Relaxed surfaces of Bi6WO12 (R-3)

Miller indices refer to the conventional cell with roughly a = 10.4 Å, c = 9.5 Å. A slab's termination, or an adsorbate's site, needn't be the most stable one. Unless it was free, the lattice is the bulk crystal's, which may come from another functional.

A (11-20) slab (12 Bi, 24 O and 2 W atoms), relaxed in r2SCAN+rVV10 with the first 24 atoms held:
38
Lattice="6.7379 0 0 -2.4454 8.2669 0 0 0 24.4135" pbc="T T F"
Bi 1.103 3.015 6.233
O 2.261 5.237 6.578
O 0.233 1.171 6.881
Bi 4.268 4.666 6.921
O 2.909 2.597 7.141
O -1.987 6.725 7.341
O 0.023 4.007 7.716
Bi 0.95 6.527 7.661
O 2.41 8.045 7.991
W -0.002 0.01 8.328
O 1.857 0.259 8.812
O 4.234 4.237 8.998
Bi 3.383 1.831 9.123
O 6.218 1.493 9.469
O 1.347 5.736 9.616
Bi -0.072 3.624 9.859
O 4.129 7.129 9.914
O 1.977 3.034 10.246
Bi 3.203 5.246 10.615
Bi -0.133 7.155 11.299
O 3.538 1.1 11.668
O -1.059 5.272 12
Bi 5.587 0.509 12.054
O 1.723 6.664 12.298
O -0.722 2.657 12.345
Bi 2.128 2.338 12.811
O 3.604 3.939 13.027
O -1.162 8.131 12.957
W 5.505 4.121 13.547
O 0.637 4.338 13.917
O 5.48 0.102 14.202
Bi 2.113 5.869 14.244
O 5.042 5.641 14.578
O 2.578 1.544 14.793
O 5.224 2.91 14.932
Bi -1.22 7.71 15.008
O 0.801 7.163 15.343
Bi 4.382 1.084 15.679

A (11-20) slab with H2O added as an adsorbate (12 Bi, 2 H, 25 O and 2 W atoms), relaxed in r2SCAN+rVV10 with the first 24 atoms held:
41
Lattice="6.7379 0 0 -2.4454 8.2669 0 0 0 24.4135" pbc="T T F"
Bi 1.103 3.015 6.233
O 2.261 5.237 6.578
O 0.233 1.171 6.881
Bi 4.268 4.666 6.921
O 2.909 2.597 7.141
O -1.987 6.725 7.341
O 0.023 4.007 7.716
Bi 0.95 6.527 7.661
O 2.41 8.045 7.991
W -0.002 0.01 8.328
O 1.857 0.259 8.812
O 4.234 4.237 8.998
Bi 3.383 1.831 9.123
O 6.218 1.493 9.469
O 1.347 5.736 9.616
Bi -0.072 3.624 9.859
O 4.129 7.129 9.914
O 1.977 3.034 10.246
Bi 3.203 5.246 10.615
Bi -0.133 7.155 11.299
O 3.538 1.1 11.668
O -1.059 5.272 12
Bi 5.587 0.509 12.054
O 1.723 6.664 12.298
O -0.726 2.653 12.356
Bi 2.12 2.32 12.804
O 3.598 3.929 13.002
O -1.156 8.142 12.957
W 5.476 4.128 13.536
O 0.616 4.322 13.948
O 5.487 0.112 14.2
Bi 2.091 5.862 14.253
O 5.016 5.643 14.558
O 2.595 1.573 14.803
O 5.18 2.941 14.951
Bi -1.241 7.709 15.02
O 0.798 7.174 15.325
Bi 4.406 1.066 15.706
H 1.346 2.179 15.984
H -0.059 2.774 16.036
O 0.532 2.173 16.525
